Relaxed structures: Im-3m Na(110) on P6322 Ni3N(10-11)

11 cells of Na(110) on 5 of Ni3N(10-11), with [3-31] along [1-10-1]; the film is strained by −1.2% and −1.6% in the plane and +1.4% along its normal. The learned potential PET-MAD placed the film on the substrate, for up to three pairs of terminations. DFT then relaxed up to 6 Å on each side of the interface, with the rest of the substrate held and the rest of the film rigid, and the same atoms of each slab alone.

The interface (N40Na44Ni120), relaxed in r2SCAN+rVV10:
204
Lattice="6.8555 5.7914 0 -9.1407 11.5829 0 0 0 34.56" pbc="T T F"
Ni -0.687 1.504 6.708
Ni -2.972 7.295 6.708
Ni 1.598 7.295 6.708
Ni -5.257 13.086 6.708
Ni -0.687 13.086 6.708
Ni -3.777 4.814 6.992
Ni 0.793 4.814 6.992
Ni 5.364 4.814 6.992
N -4.529 6.476 7.015
N 0.041 6.476 7.015
N 4.611 6.476 7.015
Ni -6.062 10.606 6.992
Ni -1.492 10.606 6.992
N -6.815 12.268 7.015
N -2.244 12.268 7.015
Ni 1.563 2.323 7.309
Ni -5.292 8.114 7.309
Ni -0.722 8.114 7.309
Ni 3.848 8.114 7.309
Ni -3.007 13.905 7.309
N -2.279 3.987 7.541
N 2.291 3.987 7.541
N -4.564 9.778 7.541
N 0.006 9.778 7.541
N -2.279 15.57 7.541
Ni -1.473 5.662 7.658
Ni 3.097 5.662 7.658
Ni -8.328 11.454 7.658
Ni -3.758 11.454 7.658
Ni 0.812 11.454 7.658
Ni -0.738 3.286 8.272
Ni 3.832 3.286 8.272
Ni -3.023 9.078 8.272
Ni 1.547 9.078 8.272
Ni -0.738 14.869 8.272
Ni -3.79 6.563 8.812
Ni 0.78 6.563 8.812
Ni 5.35 6.563 8.812
Ni -6.076 12.354 8.812
Ni -1.505 12.354 8.812
Ni -2.99 4.117 9.279
Ni 1.581 4.117 9.279
Ni -5.275 9.909 9.279
Ni -0.704 9.909 9.279
Ni -2.99 15.7 9.279
Ni 0.735 1.65 9.696
Ni -1.55 7.442 9.696
Ni 3.02 7.442 9.696
Ni -3.835 13.233 9.696
Ni 0.735 13.233 9.696
N 0.018 3.349 9.971
N -6.838 9.141 9.971
N -2.267 9.141 9.971
N 2.303 9.141 9.971
N -4.553 14.932 9.971
Ni -0.789 5.016 10.201
Ni 3.782 5.016 10.201
Ni -7.644 10.808 10.201
Ni -3.074 10.808 10.201
Ni 1.496 10.808 10.201
N -4.585 6.692 10.454
N -0.015 6.692 10.454
N 4.555 6.692 10.454
N -6.871 12.483 10.454
N -2.3 12.483 10.454
Ni -1.524 2.582 10.702
Ni 3.046 2.582 10.702
Ni -3.809 8.374 10.702
Ni 0.761 8.374 10.702
Ni -1.524 14.165 10.702
Ni -3.043 5.9 11.165
Ni 1.528 5.9 11.165
Ni 6.098 5.9 11.165
Ni -5.328 11.692 11.165
Ni -0.758 11.692 11.165
Ni 0.788 3.468 11.649
Ni -6.068 9.259 11.649
Ni -1.497 9.259 11.649
Ni 3.073 9.259 11.649
Ni -3.783 15.051 11.649
Ni -5.337 6.838 12.145
Ni -0.769 6.833 12.147
Ni 3.803 6.831 12.146
Ni -7.624 12.622 12.148
Ni -3.06 12.62 12.147
Ni -1.534 4.37 12.583
Ni 3.031 4.365 12.583
Ni -3.823 10.161 12.587
Ni 0.749 10.161 12.577
Ni -1.535 15.949 12.586
N -0.02 11.841 12.846
N -0.021 0.254 12.854
N -2.303 6.05 12.857
N 2.265 6.047 12.852
N -4.598 11.836 12.861
Ni -0.798 1.925 13.107
Ni -3.083 7.719 13.114
Ni 1.486 7.715 13.108
Ni -5.379 13.504 13.113
Ni -0.802 13.508 13.104
N 0.008 3.597 13.317
N -6.847 9.384 13.321
N -2.278 9.391 13.32
N 2.293 9.389 13.309
N -4.57 15.174 13.317
Ni -3.823 5.292 13.618
Ni 0.747 5.289 13.618
Ni 5.314 5.282 13.616
Ni -6.118 11.078 13.632
Ni -1.54 11.084 13.615
Ni 3.831 8.617 14.041
Ni -3.037 14.395 14.047
Ni 1.536 2.822 14.064
Ni -5.307 8.629 14.067
Ni -0.742 8.617 14.053
Ni -1.522 6.182 14.535
Ni 3.045 6.182 14.524
Ni -8.392 11.974 14.53
Ni -3.837 11.978 14.543
Ni 0.768 11.987 14.51
Ni 1.498 9.53 14.94
Ni -0.781 3.744 14.959
Ni 3.774 3.732 14.959
Ni -3.069 9.543 14.963
Ni -0.797 15.293 14.96
Ni 0.727 7.034 15.624
Ni 5.299 7.026 15.602
Ni -3.831 7.052 15.618
Ni -6.146 12.819 15.633
Ni -1.562 12.808 15.604
N -2.309 2.944 15.781
N 2.243 2.948 15.811
N -0.023 8.742 15.803
N -4.591 8.753 15.826
N -2.34 14.507 15.793
Ni -3.142 4.615 16.074
Ni 1.401 4.617 16.091
Ni -5.442 10.408 16.125
Ni -0.868 10.401 16.089
Ni -3.173 16.178 16.079
N -0.02 0.447 16.233
N -2.286 6.255 16.238
N 2.281 6.253 16.221
N 0.004 12.042 16.2
N -4.6 12.048 16.262
Ni -6.122 7.914 16.422
Ni -1.548 7.914 16.419
Ni 3.027 7.915 16.415
Ni -3.868 13.705 16.446
Ni 0.736 2.097 16.459
Ni 1.497 11.241 16.745
Ni -0.819 5.446 16.828
Ni 3.758 5.453 16.788
Ni -7.708 11.167 16.766
Ni -3.092 11.273 16.796
Ni -1.314 3.203 17.237
Ni 1.023 9.029 17.228
Ni 3.233 3.257 17.263
Ni -3.551 9.048 17.263
Ni -1.35 14.735 17.256
Na 5.923 6.425 18.545
Na -3.272 6.524 18.506
Na 1.508 6.502 18.524
Na -0.58 12.086 18.527
Na -6.087 12.418 18.581
Na 0.875 3.552 18.993
Na -1.029 8.851 19.048
Na -5.964 9.144 19
Na 3.353 9.293 18.984
Na -3.571 14.84 19.026
Na -3.398 11.086 19.562
Na 3.304 5.127 21.467
Na -0.542 5.697 21.643
Na -1.842 2.442 21.897
Na 1.308 8.773 21.854
Na -2.153 16.258 21.869
Na 1.676 1.989 22.004
Na -4.087 6.22 21.956
Na -0.671 12.548 22.007
Na -2.244 9.239 22.227
Na -5.638 9.966 22.245
Na -4.077 13.193 22.179
Na 0.608 3.842 24.991
Na -2.923 4.368 24.991
Na 5.802 6.474 24.991
Na 2.27 7.001 24.991
Na -1.261 7.527 24.991
Na -4.793 8.053 24.991
Na 0.401 10.686 24.991
Na -3.131 11.213 24.991
Na -6.663 11.739 24.991
Na -1.469 14.371 24.991
Na -5.001 14.898 24.991
Na 1.543 2.003 27.987
Na -1.988 2.529 27.987
Na 3.205 5.162 27.987
Na -0.326 5.688 27.987
Na -3.858 6.215 27.987
Na 1.336 8.847 27.987
Na -2.196 9.374 27.987
Na -5.728 9.9 27.987
Na -0.534 12.533 27.987
Na -4.066 13.059 27.987
Na -2.404 16.218 27.987

The strained slab of Im-3m Na(110) alone (Na44), relaxed in r2SCAN+rVV10:
44
Lattice="6.8555 5.7914 0 -9.1407 11.5829 0 0 0 22.4" pbc="T T F"
Na 0.6 3.846 6.706
Na -2.931 4.373 6.706
Na 5.794 6.479 6.706
Na 2.262 7.005 6.706
Na -1.269 7.532 6.706
Na -4.801 8.058 6.706
Na 0.393 10.691 6.706
Na -3.139 11.217 6.706
Na -6.671 11.744 6.706
Na -1.477 14.376 6.706
Na -5.009 14.903 6.706
Na 1.535 2.004 9.704
Na -1.996 2.53 9.704
Na 3.197 5.163 9.704
Na -0.335 5.689 9.704
Na -3.866 6.216 9.704
Na 1.327 8.848 9.704
Na -2.204 9.374 9.704
Na -5.736 9.901 9.704
Na -0.542 12.534 9.704
Na -4.074 13.06 9.704
Na -2.412 16.219 9.704
Na 0.601 3.841 12.699
Na -2.93 4.367 12.699
Na 5.795 6.473 12.699
Na 2.263 7 12.699
Na -1.268 7.527 12.699
Na -4.8 8.053 12.699
Na 0.394 10.685 12.699
Na -3.138 11.212 12.699
Na -6.67 11.738 12.699
Na -1.476 14.371 12.699
Na -5.008 14.897 12.699
Na 1.536 2.002 15.694
Na -1.995 2.529 15.694
Na 3.198 5.161 15.694
Na -0.333 5.688 15.694
Na -3.865 6.214 15.694
Na 1.329 8.847 15.694
Na -2.203 9.373 15.694
Na -5.735 9.9 15.694
Na -0.541 12.532 15.694
Na -4.073 13.059 15.694
Na -2.411 16.218 15.694

The interface (N40Na44Ni120), relaxed in r2SCAN+rVV10:
204
Lattice="6.8555 5.7914 0 -9.1407 11.5829 0 0 0 34.56" pbc="T T F"
Ni 1.017 3.367 6.537
Ni -5.838 9.159 6.537
Ni -1.268 9.159 6.537
Ni 3.303 9.159 6.537
Ni -3.553 14.95 6.537
Ni -5.344 6.912 7.068
Ni -0.773 6.912 7.068
Ni 3.797 6.912 7.068
Ni -7.629 12.703 7.068
Ni -3.059 12.703 7.068
Ni -1.551 4.43 7.367
Ni 3.019 4.43 7.367
Ni -3.837 10.222 7.367
Ni 0.734 10.222 7.367
Ni -1.551 16.013 7.367
N -0.008 0.304 7.508
N -2.293 6.095 7.508
N 2.278 6.095 7.508
N -4.578 11.887 7.508
N -0.008 11.887 7.508
Ni -0.826 1.942 7.711
Ni -3.111 7.734 7.711
Ni 1.459 7.734 7.711
Ni -5.397 13.525 7.711
Ni -0.826 13.525 7.711
N -0.025 3.616 7.951
N -6.88 9.407 7.951
N -2.31 9.407 7.951
N 2.261 9.407 7.951
N -4.595 15.199 7.951
Ni -3.831 5.329 8.172
Ni 0.739 5.329 8.172
Ni 5.309 5.329 8.172
Ni -6.116 11.121 8.172
Ni -1.546 11.121 8.172
Ni 1.542 2.854 8.8
Ni -5.313 8.646 8.8
Ni -0.743 8.646 8.8
Ni 3.828 8.646 8.8
Ni -3.028 14.437 8.8
Ni -1.536 6.169 9.253
Ni 3.035 6.169 9.253
Ni -8.391 11.96 9.253
Ni -3.821 11.96 9.253
Ni 0.749 11.96 9.253
Ni -0.723 3.735 9.728
Ni 3.848 3.735 9.728
Ni -3.008 9.527 9.728
Ni 1.563 9.527 9.728
Ni -0.723 15.318 9.728
Ni -3.829 7.056 10.169
Ni 0.741 7.056 10.169
Ni 5.311 7.056 10.169
Ni -6.115 12.847 10.169
Ni -1.544 12.847 10.169
N -2.267 2.965 10.452
N 2.304 2.965 10.452
N -4.552 8.757 10.452
N 0.018 8.757 10.452
N -2.267 14.548 10.452
Ni -3.076 4.633 10.675
Ni 1.494 4.633 10.675
Ni -5.362 10.425 10.675
Ni -0.791 10.425 10.675
Ni -3.076 16.216 10.675
N -0.009 0.515 10.926
N -2.295 6.306 10.926
N 2.276 6.306 10.926
N -4.58 12.098 10.926
N -0.009 12.098 10.926
Ni 0.756 2.196 11.184
Ni -6.1 7.987 11.184
Ni -1.529 7.987 11.184
Ni 3.041 7.987 11.184
Ni -3.815 13.779 11.184
Ni -0.749 5.516 11.624
Ni 3.822 5.516 11.624
Ni -7.604 11.307 11.624
Ni -3.034 11.307 11.624
Ni 1.536 11.307 11.624
Ni -1.497 3.086 12.122
Ni 3.073 3.086 12.122
Ni -3.783 8.878 12.122
Ni 0.788 8.878 12.122
Ni -1.497 14.669 12.122
Ni -3.049 6.446 12.61
Ni 1.522 6.441 12.61
Ni 6.095 6.441 12.608
Ni -5.331 12.241 12.608
Ni -0.763 12.239 12.61
Ni 0.768 3.979 13.074
Ni -6.09 9.769 13.072
Ni -1.527 9.769 13.07
Ni 3.041 9.77 13.067
Ni -3.802 15.56 13.077
N -0.017 5.657 13.322
N 4.553 5.657 13.313
N -6.875 11.451 13.308
N -2.306 11.454 13.313
N 2.265 11.453 13.318
Ni 1.504 1.548 13.579
Ni -5.357 7.335 13.582
Ni -0.788 7.33 13.586
Ni 3.78 7.331 13.579
Ni -3.07 13.131 13.584
N -2.278 3.216 13.791
N 2.306 3.218 13.806
N -4.551 9.007 13.8
N 0.01 9.006 13.796
N -2.267 14.799 13.811
Ni -1.542 4.904 14.08
Ni 3.038 4.903 14.091
Ni -8.389 10.695 14.093
Ni -3.824 10.697 14.09
Ni 0.743 10.695 14.084
Ni -0.721 2.443 14.478
Ni -3.005 8.23 14.513
Ni 1.557 8.224 14.494
Ni -5.282 14.036 14.516
Ni -0.715 14.031 14.515
Ni -6.069 11.602 14.946
Ni -3.786 5.794 14.965
Ni 0.792 5.79 14.975
Ni 5.354 5.803 14.959
Ni -1.505 11.592 14.957
Ni 1.548 3.328 15.525
Ni -5.304 9.1 15.513
Ni -0.751 9.099 15.507
Ni 3.806 9.098 15.495
Ni -3.018 14.901 15.537
Ni 0.82 0.922 16.073
Ni -1.458 6.682 16.105
Ni 3.097 6.687 16.094
Ni -3.741 12.519 16.099
Ni 0.837 12.483 16.093
N 0.001 2.573 16.174
N -2.268 8.347 16.217
N 2.28 8.345 16.196
N 0.032 14.142 16.217
N -4.554 14.162 16.228
Ni -0.74 4.238 16.47
Ni 3.862 4.242 16.537
Ni -7.568 10.016 16.547
Ni -3.022 10.016 16.509
Ni 1.535 10.013 16.485
N -4.5 5.864 16.729
N 0.081 5.87 16.735
N 4.642 5.894 16.718
N -6.789 11.685 16.686
N -2.224 11.674 16.713
Ni -3.716 7.495 16.844
Ni 0.808 7.527 16.826
Ni 5.367 7.557 16.791
Ni -6.038 13.336 16.825
Ni -1.427 13.302 16.831
Ni -2.98 5.042 17.14
Ni -5.238 10.907 17.089
Ni -0.69 10.874 17.116
Ni -2.934 16.704 17.122
Ni 1.615 5.084 17.19
Na -5.688 8.597 18.531
Na 0.477 2.689 18.566
Na 2.914 8.441 18.572
Na -1.412 8.581 18.576
Na -0.837 5.542 19.02
Na 1.393 11.319 19.016
Na -3.185 11.563 18.991
Na -2.259 14.736 19.033
Na -7.235 11.589 19.072
Na 3.572 3.194 19.172
Na 4.745 6.092 19.217
Na -1.932 3.136 21.849
Na -3.688 6.87 21.811
Na -0.477 13.118 21.912
Na -5.599 10.432 21.991
Na 1.529 2.534 22.125
Na 3.111 5.702 22.146
Na 1.437 9.418 22.059
Na -2.026 9.982 22.078
Na -2.422 16.765 22.096
Na -0.237 6.352 22.249
Na -4.041 13.603 22.181
Na -0.989 1.273 25.077
Na 4.204 3.905 25.077
Na 0.673 4.432 25.077
Na -2.859 4.958 25.077
Na 2.335 7.591 25.077
Na -1.197 8.117 25.077
Na -4.729 8.644 25.077
Na 0.465 11.276 25.077
Na -3.067 11.803 25.077
Na -6.598 12.329 25.077
Na -1.405 14.962 25.077
Na 1.608 2.593 28.072
Na -1.924 3.12 28.072
Na 3.27 5.752 28.072
Na -0.262 6.279 28.072
Na -3.794 6.805 28.072
Na 1.4 9.438 28.072
Na -2.132 9.964 28.072
Na -5.663 10.491 28.072
Na -0.47 13.123 28.072
Na -4.001 13.65 28.072
Na -2.339 16.808 28.072

The interface (N40Na44Ni120), relaxed in r2SCAN+rVV10:
204
Lattice="6.8555 5.7914 0 -9.1407 11.5829 0 0 0 34.56" pbc="T T F"
Ni 0.772 1.8 6.682
Ni -1.513 7.591 6.682
Ni 3.057 7.591 6.682
Ni -3.798 13.383 6.682
Ni 0.772 13.383 6.682
N -0.101 3.356 6.768
N -6.957 9.148 6.768
N -2.386 9.148 6.768
N 2.184 9.148 6.768
N -4.671 14.939 6.768
Ni -0.695 5.014 7.014
Ni 3.876 5.014 7.014
Ni -7.55 10.806 7.014
Ni -2.98 10.806 7.014
Ni 1.591 10.806 7.014
N -4.588 6.683 7.16
N -0.018 6.683 7.16
N 4.552 6.683 7.16
N -6.873 12.475 7.16
N -2.303 12.475 7.16
Ni -1.549 2.568 7.433
Ni 3.021 2.568 7.433
Ni -3.834 8.36 7.433
Ni 0.736 8.36 7.433
Ni -1.549 14.151 7.433
Ni -3.046 5.938 7.899
Ni 1.524 5.938 7.899
Ni 6.094 5.938 7.899
Ni -5.332 11.73 7.899
Ni -0.761 11.73 7.899
Ni 0.796 3.51 8.388
Ni -6.06 9.301 8.388
Ni -1.489 9.301 8.388
Ni 3.081 9.301 8.388
Ni -3.775 15.093 8.388
Ni -5.288 6.815 8.917
Ni -0.718 6.815 8.917
Ni 3.852 6.815 8.917
Ni -7.574 12.606 8.917
Ni -3.003 12.606 8.917
Ni -1.545 4.355 9.339
Ni 3.025 4.355 9.339
Ni -3.83 10.147 9.339
Ni 0.74 10.147 9.339
Ni -1.545 15.938 9.339
N 0.001 0.258 9.583
N -2.284 6.05 9.583
N 2.286 6.05 9.583
N -4.569 11.841 9.583
N 0.001 11.841 9.583
Ni -0.777 1.934 9.846
Ni -3.062 7.725 9.846
Ni 1.508 7.725 9.846
Ni -5.347 13.517 9.846
Ni -0.777 13.517 9.846
N 0.003 3.609 10.072
N -6.853 9.401 10.072
N -2.283 9.401 10.072
N 2.288 9.401 10.072
N -4.568 15.192 10.072
Ni -3.815 5.291 10.332
Ni 0.755 5.291 10.332
Ni 5.325 5.291 10.332
Ni -6.1 11.082 10.332
Ni -1.53 11.082 10.332
Ni 1.533 2.813 10.777
Ni -5.322 8.605 10.777
Ni -0.752 8.605 10.777
Ni 3.819 8.605 10.777
Ni -3.037 14.396 10.777
Ni -1.497 6.17 11.273
Ni 3.073 6.169 11.273
Ni -8.353 11.961 11.273
Ni -3.782 11.961 11.273
Ni 0.788 11.961 11.273
Ni -0.749 3.743 11.767
Ni 3.822 3.743 11.767
Ni -3.034 9.535 11.767
Ni 1.536 9.535 11.767
Ni -0.749 15.326 11.767
Ni -3.826 7.066 12.218
Ni 0.748 7.064 12.223
Ni 5.319 7.065 12.225
Ni -6.106 12.861 12.224
Ni -1.539 12.862 12.222
N -2.288 2.952 12.481
N 2.284 2.955 12.485
N -0.002 8.746 12.477
N -4.572 8.75 12.476
N -2.286 14.542 12.485
Ni -3.071 4.625 12.696
Ni 1.5 4.626 12.7
Ni -5.351 10.424 12.7
Ni -0.782 10.421 12.694
Ni -3.071 16.212 12.706
N 0.006 0.504 12.945
N -2.289 6.296 12.937
N 2.287 6.293 12.945
N -4.563 12.094 12.942
N 0.001 12.093 12.938
Ni 0.745 2.194 13.211
Ni -6.108 7.99 13.204
Ni -1.539 7.982 13.2
Ni 3.029 7.98 13.207
Ni -3.822 13.784 13.216
Ni -0.758 5.521 13.658
Ni 3.818 5.526 13.676
Ni -7.602 11.322 13.674
Ni -3.032 11.329 13.672
Ni 1.53 11.316 13.662
Ni -1.537 3.073 14.165
Ni 3.041 3.086 14.171
Ni -3.796 8.871 14.154
Ni 0.758 8.863 14.159
Ni -1.526 14.669 14.172
Ni -3.036 6.43 14.614
Ni 1.534 6.419 14.625
Ni 6.109 6.424 14.621
Ni -5.304 12.234 14.619
Ni -0.738 12.236 14.617
Ni 0.734 3.943 15.028
Ni -6.11 9.739 15.027
Ni -1.542 9.745 15.009
Ni 3.019 9.732 15.013
Ni -3.83 15.533 15.049
N -0.024 5.626 15.366
N 4.56 5.635 15.39
N -6.84 11.43 15.386
N -2.27 11.438 15.38
N 2.278 11.42 15.37
Ni 1.498 1.502 15.67
Ni -5.386 7.283 15.659
Ni -0.84 7.279 15.662
Ni 3.746 7.284 15.689
Ni -3.083 13.088 15.693
N -4.575 8.955 15.891
N -0.04 8.951 15.913
N -2.296 14.76 15.946
N -2.327 3.16 15.956
N 2.259 3.176 15.957
Ni -1.503 4.803 16.113
Ni 3.073 4.824 16.125
Ni -8.329 10.62 16.118
Ni -3.733 10.598 16.121
Ni 0.809 10.588 16.118
Ni -0.767 2.345 16.429
Ni -3.081 8.126 16.492
Ni 1.469 8.118 16.468
Ni -5.334 13.944 16.468
Ni -0.763 13.942 16.482
Ni -3.679 5.771 16.91
Ni 0.839 5.766 16.924
Ni 5.471 5.796 16.934
Ni -5.891 11.551 16.906
Ni -1.351 11.563 16.914
Ni -5.562 9.236 17.336
Ni -1.085 9.239 17.323
Ni 3.423 9.254 17.33
Ni 1.194 3.495 17.362
Ni -3.32 15.078 17.377
Na -8.042 12.481 18.434
Na -1.377 6.619 18.524
Na 3.012 6.595 18.527
Na 1.035 12.45 18.519
Na -3.468 12.515 18.559
Na -1.317 3.212 18.982
Na 3.336 3.139 19.098
Na 1.031 9.284 19.065
Na -3.374 9.437 19.085
Na -0.898 15.118 19.06
Na 5.574 5.245 19.828
Na 0.661 4.811 20.863
Na -3.49 5.163 21.243
Na -0.561 11.414 21.599
Na -5.445 8.652 21.918
Na -1.704 8.163 22.017
Na -7.366 12.409 21.96
Na 1.872 7.807 22.136
Na -4.012 11.893 22.085
Na 5.333 7.618 22.225
Na -2.162 14.871 22.241
Na 3.584 4.111 22.416
Na 0.932 2.742 25.026
Na 6.125 5.374 25.026
Na 2.594 5.901 25.026
Na -0.938 6.427 25.026
Na -4.469 6.954 25.026
Na 4.256 9.06 25.026
Na 0.724 9.586 25.026
Na -2.807 10.113 25.026
Na -6.339 10.639 25.026
Na -1.145 13.272 25.026
Na -4.677 13.798 25.026
Na 3.529 4.062 28.022
Na -0.003 4.588 28.022
Na -3.534 5.115 28.022
Na 5.191 7.221 28.022
Na 1.659 7.747 28.022
Na -1.872 8.274 28.022
Na -5.404 8.8 28.022
Na -0.21 11.433 28.022
Na -3.742 11.959 28.022
Na -7.274 12.486 28.022
Na -2.08 15.118 28.022
